Relaxed structures: InAl3C3

In InAl3C3, one C atom in 12 (4-fold site) was replaced by N, P or As. All runs used one cell of 28 atoms, in which the atoms and the lattice relaxed.

N substituting for C (4-fold site) in InAl3C3 (P-6m2), 1 in 12, relaxed in PBEsol (VASP):
{"group": "P3m1", "cell": {"a": 6.771, "c": 9.439}, "sites": [["Al", "1b", "1/3", "2/3", 0.2263], ["Al", "1b", "1/3", "2/3", 0.7744], ["Al", "1c", "2/3", "1/3", 0.9996], ["Al", "3d", 0.1677, 0.3354, 0.0037], ["Al", "3d", 0.3316, 0.1658, 0.7753], ["Al", "3d", 0.3351, 0.1676, 0.2264], ["C", "1a", 0, 0, 0.2787], ["C", "1b", "1/3", "2/3", 0.0003], ["C", "3d", 0.0007, 0.5003, 0.7211], ["C", "3d", 0.3313, 0.1656, 0.998], ["C", "3d", 0.5, 0.0001, 0.2756], ["In", "1a", 0, 0, 0.5013], ["In", "3d", 0.5002, 0.0004, 0.4984], ["N", "1a", 0, 0, 0.7242]]}

P substituting for C (4-fold site) in InAl3C3 (P-6m2), 1 in 12, relaxed in PBEsol (VASP):
{"group": "P3m1", "cell": {"a": 6.874, "c": 9.567}, "sites": [["Al", "1b", "1/3", "2/3", 0.2267], ["Al", "1b", "1/3", "2/3", 0.7755], ["Al", "1c", "2/3", "1/3", 0.02], ["Al", "3d", 0.1666, 0.3333, 0.0014], ["Al", "3d", 0.3358, 0.1679, 0.2255], ["Al", "3d", 0.3753, 0.1877, 0.7845], ["C", "1a", 0, 0, 0.2577], ["C", "1b", "1/3", "2/3", 0.9999], ["C", "3d", 0, 0.5, 0.2772], ["C", "3d", 0.0042, 0.5021, 0.7197], ["C", "3d", 0.3363, 0.1682, 0.0011], ["In", "1a", 0, 0, 0.4733], ["In", "3d", 0.5008, 0.0017, 0.4989], ["P", "1a", 0, 0, 0.7219]]}

As substituting for C (4-fold site) in InAl3C3 (P-6m2), 1 in 12, relaxed in PBEsol (VASP):
{"group": "P3m1", "cell": {"a": 6.882, "c": 9.623}, "sites": [["Al", "1b", "1/3", "2/3", 0.2279], ["Al", "1b", "1/3", "2/3", 0.7773], ["Al", "1c", "2/3", "1/3", 0.0218], ["Al", "3d", 0.1666, 0.3333, 0.0034], ["Al", "3d", 0.3372, 0.1686, 0.2249], ["Al", "3d", 0.3829, 0.1914, 0.7876], ["As", "1a", 0, 0, 0.7163], ["C", "1a", 0, 0, 0.2493], ["C", "1b", "1/3", "2/3", 0.001], ["C", "3d", 0.0002, 0.5001, 0.2777], ["C", "3d", 0.0048, 0.5024, 0.7203], ["C", "3d", 0.3369, 0.1685, 0.001], ["In", "1a", 0, 0, 0.4633], ["In", "3d", 0.501, 0.0019, 0.4994]]}
